Relaxed point defects in CoNi7Si8 (P-1)

Each is one defect in a periodic cell, named by the atoms that it adds and removes. Nearby atoms may have rearranged, and its site needn't be the most stable one. Unless it was free, the lattice is the bulk crystal's, which may come from another functional.

One interstitial B atom (BCo4Ni28Si32), relaxed in PBEsol with the lattice free:
65
Lattice="4.0894 -3.7468 -6.7133 -8.1759 7.4907 0.0045 6.8485 7.5272 0.0011" pbc="T T T"
Si 4.712 -2.148 -6.012
Ni 2.978 0.66 -5.89
Si 5.223 0.889 -5.893
Si 0.799 1.504 -5.861
Ni 4.185 3.012 -5.898
Ni 6.414 4.432 -5.889
Si 8.678 4.644 -5.877
Si 4.186 5.273 -5.851
Ni 0.084 6.786 -5.916
Ni 7.617 6.764 -5.882
Ni 2.292 8.189 -5.862
Si 4.535 8.38 -5.86
Si 0.092 9.057 -5.892
Ni -3.318 3.041 -5.789
Ni -1.165 4.444 -5.776
Si 1.138 4.657 -5.837
Si 2.317 -0.904 -4.183
Ni -0.685 0.66 -4.214
Si 2.736 2.248 -4.201
Si -1.65 2.679 -4.193
Si 5.733 2.906 -4.198
Ni 0.532 3.066 -4.182
Co -4.765 4.494 -4.196
B -2.724 4.543 -4.198
Co 2.696 4.502 -4.203
Si 6.154 5.947 -4.179
Si -1.242 6.1 -4.174
Si 1.641 6.603 -4.182
Ni -3.589 6.806 -4.204
Ni 3.904 6.825 -4.202
Ni -1.393 8.289 -4.205
Si 1.972 9.75 -4.199
Ni -0.178 10.606 -4.182
Ni -1.163 4.43 -2.609
Si 1.141 4.698 -2.559
Ni 3.53 10.563 -2.595
Ni 2.988 0.663 -2.516
Si 0.791 1.462 -2.537
Ni 4.186 3.009 -2.497
Ni 6.407 4.422 -2.5
Si 4.166 5.266 -2.545
Co 0.097 6.777 -2.486
Co 7.624 6.754 -2.528
Ni 2.302 8.194 -2.538
Si -2.945 8.369 -2.507
Si 4.548 8.369 -2.54
Si 0.088 9.019 -2.498
Si 0.497 12.178 -2.518
Si -3.478 5.334 -2.392
Ni -0.741 0.72 -0.886
Si -1.784 2.878 -0.876
Ni 0.47 3.118 -0.939
Ni 2.703 4.498 -0.856
Si -1.387 5.972 -0.876
Si 6.157 5.996 -0.853
Si 1.657 6.625 -0.857
Ni 3.909 6.837 -0.862
Si 2.05 9.734 -0.853
Si 2.686 2.219 -0.837
Ni -4.826 4.464 -0.781
Si -5.903 6.634 -0.823
Ni -3.637 6.856 -0.764
Ni -1.39 8.245 -0.813
Si -2.41 10.363 -0.836
Ni -0.164 10.588 -0.834
